Relaxed crystal structures

Sr2Mg3S5 (I4/mmm), relaxed in r2SCAN:
{"group": "I4/mmm", "cell": {"a": 4.593, "c": 22.593}, "sites": [["Sr", "4e", 0, 0, 0.3766], ["Mg", "2a", 0, 0, 0], ["Mg", "4e", 0, 0, 0.2139], ["S", "2b", 0, 0, 0.5], ["S", "4d", 0, 0.5, 0.25], ["S", "4e", 0, 0, 0.1075]]}

Sr2Mg3S5 (C2/m), relaxed in r2SCAN:
{"group": "C2/m", "cell": {"a": 13.551, "b": 3.952, "c": 9.802, "beta": 123.68}, "sites": [["Sr", "4i", 0.8276, 0, 0.2356], ["Mg", "2a", 0, 0, 0], ["Mg", "4i", 0.6075, 0, 0.3642], ["S", "4i", 0.4087, 0, 0.0813], ["S", "4i", 0.1869, 0, 0.3092], ["S", "2d", 0, 0.5, 0.5]]}

Sr2Mg3S5 (R-3m), relaxed in r2SCAN:
{"group": "R-3m", "cell": {"a": 3.916, "c": 48.166}, "sites": [["Sr", "6c", 0, 0, 0.4016], ["Mg", "3a", 0, 0, 0], ["Mg", "6c", 0, 0, 0.803], ["S", "6c", 0, 0, 0.6962], ["S", "6c", 0, 0, 0.107], ["S", "3b", 0, 0, 0.5]]}

Sr2Mg3S5 (Cmcm), relaxed in r2SCAN:
{"group": "Cmcm", "cell": {"a": 3.909, "b": 13.48, "c": 17.227}, "sites": [["Sr", "4a", 0, 0, 0], ["Sr", "4c", 0, 0.5011, 0.25], ["Mg", "8f", 0, 0.7324, 0.083], ["Mg", "4c", 0, 0.2326, 0.25], ["S", "4c", 0, 0.8337, 0.25], ["S", "8f", 0, 0.1153, 0.1445], ["S", "8f", 0, 0.3502, 0.0509]]}

Sr2Mg3S5 (C2/m), relaxed in r2SCAN:
{"group": "C2/m", "cell": {"a": 13.489, "b": 3.959, "c": 16.629, "beta": 98.95}, "sites": [["Sr", "4i", 0.565, 0, 0.3376], ["Sr", "4i", 0.6478, 0, 0.0757], ["Mg", "4i", 0.2808, 0, 0.2703], ["Mg", "4i", 0.9308, 0, 0.1365], ["Mg", "4i", 0.8528, 0, 0.4549], ["S", "2a", 0, 0, 0], ["S", "4i", 0.1047, 0, 0.2058], ["S", "4i", 0.3228, 0, 0.1079], ["S", "4i", 0.8871, 0, 0.3006], ["S", "4i", 0.2226, 0, 0.411], ["S", "2d", 0, 0.5, 0.5]]}

Sr2Mg3S5 (P3), relaxed in r2SCAN:
{"group": "P3", "cell": {"a": 7.496, "c": 36.092}, "sites": [["S", "1a", 0, 0, 0], ["S", "3d", 0.4651, 0.0002, 0.0064], ["Mg", "1b", "1/3", "2/3", 0.0407], ["Mg", "3d", 0.8517, 0.6621, 0.0429], ["S", "1c", "2/3", "1/3", 0.0882], ["S", "3d", 0.1691, 0.3314, 0.0876], ["Mg", "1a", 0, 0, 0.1255], ["Mg", "3d", 0.4989, -0.0005, 0.1253], ["S", "1b", "1/3", "2/3", 0.1702], ["S", "3d", 0.832, 0.6667, 0.1706], ["Mg", "1c", "2/3", "1/3", 0.2081], ["Mg", "3d", 0.1671, 0.3332, 0.2081], ["S", "1a", 0, 0, 0.2533], ["S", "3d", 0.5003, -0.0003, 0.2532], ["Mg", "1b", "1/3", "2/3", 0.291], ["Mg", "3d", 0.8332, 0.6669, 0.2909], ["S", "1c", "2/3", "1/3", 0.3359], ["S", "3d", 0.1656, 0.3331, 0.3361], ["Mg", "1a", 0, 0, 0.3738], ["Mg", "3d", 0.5012, 0.0007, 0.3736], ["S", "1b", "1/3", "2/3", 0.4184], ["S", "3d", 0.835, 0.6658, 0.4189], ["Mg", "1c", "2/3", "1/3", 0.4576], ["Mg", "3d", 0.1699, 0.3354, 0.4562], ["S", "1a", 0, 0, 0.5], ["S", "3d", 0.4716, -0.0059, 0.5009], ["Sr", "1b", "1/3", "2/3", 0.5588], ["Sr", "3d", 0.8741, 0.6697, 0.549], ["S", "3d", 0.3307, 0.9731, 0.6089], ["Sr", "3d", 0.6667, 0, 0.6602], ["S", "1a", 0, 0, 0.7045], ["S", "1b", "1/3", "2/3", 0.7054], ["S", "1c", "2/3", "1/3", 0.7044], ["Sr", "3d", 0.3335, -0.0006, 0.7561], ["S", "3d", 0.667, 0.0003, 0.8006], ["Sr", "1a", 0, 0, 0.8512], ["Sr", "1b", "1/3", "2/3", 0.8522], ["Sr", "1c", "2/3", "1/3", 0.8523], ["S", "3d", 0.3356, 0.0006, 0.8965], ["Sr", "3d", 0.6934, 0.9959, 0.9488]]}

Sr2Mg3S5 (Pnnm), relaxed in r2SCAN:
{"group": "Pnnm", "cell": {"a": 12.89, "b": 9.67, "c": 3.904}, "sites": [["Sr", "4g", 0.8399, 0.3536, 0], ["Mg", "2a", 0, 0, 0], ["Mg", "4g", 0.0703, 0.2641, 0.5], ["S", "4g", 0.9098, 0.1392, 0.5], ["S", "4g", 0.1622, 0.1831, 0], ["S", "2d", 0, 0.5, 0.5]]}

Sr2Mg3S5 (Pmn21), relaxed in r2SCAN:
{"group": "Pmn2_1", "cell": {"a": 4.171, "b": 76.532, "c": 6.178}, "sites": [["Sr", "2a", 0, 0.9859, -0.0002], ["S", "2a", 0, 0.986, 0.4998], ["Sr", "2a", 0, 0.0421, -0.0001], ["S", "2a", 0, 0.0422, 0.4998], ["Sr", "2a", 0, 0.9298, -0.0001], ["S", "2a", 0, 0.9298, 0.4998], ["Sr", "2a", 0, 0.0982, -0.0001], ["S", "2a", 0, 0.0984, 0.4998], ["Sr", "2a", 0, 0.8735, 0], ["S", "2a", 0, 0.8738, 0.4999], ["Sr", "2a", 0, 0.1543, 0], ["S", "2a", 0, 0.1548, 0.5], ["Sr", "2a", 0, 0.8172, -0.0003], ["S", "2a", 0, 0.8182, 0.5004], ["Sr", "2a", 0, 0.2104, -0.0049], ["S", "2a", 0, 0.2125, 0.5047], ["Mg", "2a", 0, 0.7673, 0.9419], ["S", "2a", 0, 0.7652, 0.5518], ["Mg", "2a", 0, 0.7351, 0.4503], ["S", "2a", 0, 0.7366, 0.0527], ["Mg", "2a", 0, 0.2788, 0.4477], ["S", "2a", 0, 0.2797, 0.0523], ["Mg", "2a", 0, 0.3103, 0.948], ["S", "2a", 0, 0.3098, 0.5517], ["Mg", "2a", 0, 0.6752, 0.9485], ["S", "2a", 0, 0.675, 0.5523], ["Mg", "2a", 0, 0.6443, 0.4481], ["S", "2a", 0, 0.6442, 0.052], ["Mg", "2a", 0, 0.3706, 0.4484], ["S", "2a", 0, 0.3704, 0.0522], ["Mg", "2a", 0, 0.4013, 0.9481], ["S", "2a", 0, 0.4015, 0.5521], ["Mg", "2a", 0, 0.5837, 0.9483], ["S", "2a", 0, 0.584, 0.5522], ["Mg", "2a", 0, 0.5532, 0.4482], ["S", "2a", 0, 0.5528, 0.0521], ["Mg", "2a", 0, 0.4619, 0.4482], ["S", "2a", 0, 0.4616, 0.0522], ["Mg", "2a", 0, 0.4924, 0.9482], ["S", "2a", 0, 0.4928, 0.5522]]}

Sr2Mg3S5 (Pmn21), relaxed in r2SCAN:
{"group": "Pmn2_1", "cell": {"a": 4.073, "b": 82.177, "c": 5.906}, "sites": [["Sr", "2a", 0, 0.9867, 0.0047], ["S", "2a", 0, 0.9867, 0.5048], ["Sr", "2a", 0, 0.04, 0.0047], ["S", "2a", 0, 0.04, 0.5048], ["Sr", "2a", 0, 0.9333, 0.0047], ["S", "2a", 0, 0.9333, 0.5048], ["Sr", "2a", 0, 0.0934, 0.0047], ["S", "2a", 0, 0.0934, 0.5048], ["Sr", "2a", 0, 0.8799, 0.0047], ["S", "2a", 0, 0.8799, 0.5048], ["Sr", "2a", 0, 0.1467, 0.0047], ["S", "2a", 0, 0.1468, 0.5048], ["Sr", "2a", 0, 0.8263, 0.004], ["S", "2a", 0, 0.8265, 0.5048], ["Sr", "2a", 0, 0.1998, 0], ["S", "2a", 0, 0.1995, 0.5123], ["Mg", "2a", 0, 0.2277, 0.3958], ["S", "2a", 0, 0.7732, 0.6379], ["Mg", "2a", 0, 0.7494, 0.3942], ["S", "2a", 0, 0.2509, 0.652], ["Mg", "2a", 0, 0.2746, 0.3921], ["S", "2a", 0, 0.7255, 0.6497], ["Mg", "2a", 0, 0.7017, 0.3931], ["S", "2a", 0, 0.2982, 0.6498], ["Mg", "2a", 0, 0.322, 0.3931], ["S", "2a", 0, 0.678, 0.6498], ["Mg", "2a", 0, 0.6543, 0.3931], ["S", "2a", 0, 0.3457, 0.6499], ["Mg", "2a", 0, 0.3695, 0.3932], ["S", "2a", 0, 0.6305, 0.65], ["Mg", "2a", 0, 0.6068, 0.3933], ["S", "2a", 0, 0.3932, 0.65], ["Mg", "2a", 0, 0.4169, 0.3934], ["S", "2a", 0, 0.5831, 0.6501], ["Mg", "2a", 0, 0.5593, 0.3934], ["S", "2a", 0, 0.4407, 0.6501], ["Mg", "2a", 0, 0.4644, 0.3934], ["S", "2a", 0, 0.5356, 0.6501], ["Mg", "2a", 0, 0.5119, 0.3934], ["S", "2a", 0, 0.4881, 0.6501]]}

Sr2Mg3S5 (Cmc21), relaxed in r2SCAN:
{"group": "Cmc2_1", "cell": {"a": 4.128, "b": 153.706, "c": 6.157}, "sites": [["Mg", "4a", 0, 0.0076, 0.9535], ["S", "4a", 0, 0.0077, 0.5566], ["Mg", "4a", 0, 0.5153, 0.4535], ["S", "4a", 0, 0.5152, 0.0566], ["Mg", "4a", 0, 0.5305, 0.9535], ["S", "4a", 0, 0.5306, 0.5566], ["Mg", "4a", 0, 0.0382, 0.4535], ["S", "4a", 0, 0.0381, 0.0566], ["Mg", "4a", 0, 0.0534, 0.9535], ["S", "4a", 0, 0.0535, 0.5565], ["Mg", "4a", 0, 0.5611, 0.4536], ["S", "4a", 0, 0.561, 0.0566], ["Mg", "4a", 0, 0.5763, 0.9533], ["S", "4a", 0, 0.5765, 0.5565], ["Mg", "4a", 0, 0.084, 0.4539], ["S", "4a", 0, 0.0838, 0.0568], ["Mg", "4a", 0, 0.0992, 0.9522], ["S", "4a", 0, 0.0994, 0.556], ["Mg", "4a", 0, 0.6071, 0.4562], ["S", "4a", 0, 0.6067, 0.0576], ["Mg", "4a", 0, 0.6218, 0.947], ["S", "4a", 0, 0.6225, 0.5513], ["Mg", "4a", 0, 0.1317, 0.4582], ["S", "4a", 0, 0.1306, 0.0462], ["Sr", "4a", 0, 0.6448, -0.0055], ["S", "4a", 0, 0.6444, 0.494], ["Sr", "4a", 0, 0.1585, 0.4939], ["S", "4a", 0, 0.1587, -0.0061], ["Sr", "4a", 0, 0.6727, -0.0061], ["S", "4a", 0, 0.6726, 0.494], ["Sr", "4a", 0, 0.1867, 0.4939], ["S", "4a", 0, 0.1867, -0.0061], ["Sr", "4a", 0, 0.7008, -0.0061], ["S", "4a", 0, 0.7008, 0.4939], ["Sr", "4a", 0, 0.2148, 0.4939], ["S", "4a", 0, 0.2149, -0.0061], ["Sr", "4a", 0, 0.7289, -0.0061], ["S", "4a", 0, 0.7289, 0.4939], ["Sr", "4a", 0, 0.243, 0.4939], ["S", "4a", 0, 0.243, -0.0061]]}

Sr2Mg3S5 (Pmn21), relaxed in r2SCAN:
{"group": "Pmn2_1", "cell": {"a": 4.162, "b": 38.417, "c": 6.185}, "sites": [["Sr", "2a", 0, 0.9717, 0.0006], ["S", "2a", 0, 0.9726, 0.5006], ["Sr", "2a", 0, 0.0836, 0.0006], ["S", "2a", 0, 0.0848, 0.5006], ["Sr", "2a", 0, 0.8595, 0], ["S", "2a", 0, 0.8615, 0.5007], ["Sr", "2a", 0, 0.1955, 0.9952], ["S", "2a", 0, 0.1997, 0.5053], ["Mg", "2a", 0, 0.76, 0.942], ["S", "2a", 0, 0.7559, 0.5524], ["Mg", "2a", 0, 0.6959, 0.4501], ["S", "2a", 0, 0.6989, 0.0531], ["Mg", "2a", 0, 0.3318, 0.4475], ["S", "2a", 0, 0.3337, 0.0526], ["Mg", "2a", 0, 0.3947, 0.9478], ["S", "2a", 0, 0.3935, 0.552], ["Mg", "2a", 0, 0.5766, 0.9481], ["S", "2a", 0, 0.5759, 0.5524], ["Mg", "2a", 0, 0.5145, 0.4478], ["S", "2a", 0, 0.515, 0.0521]]}
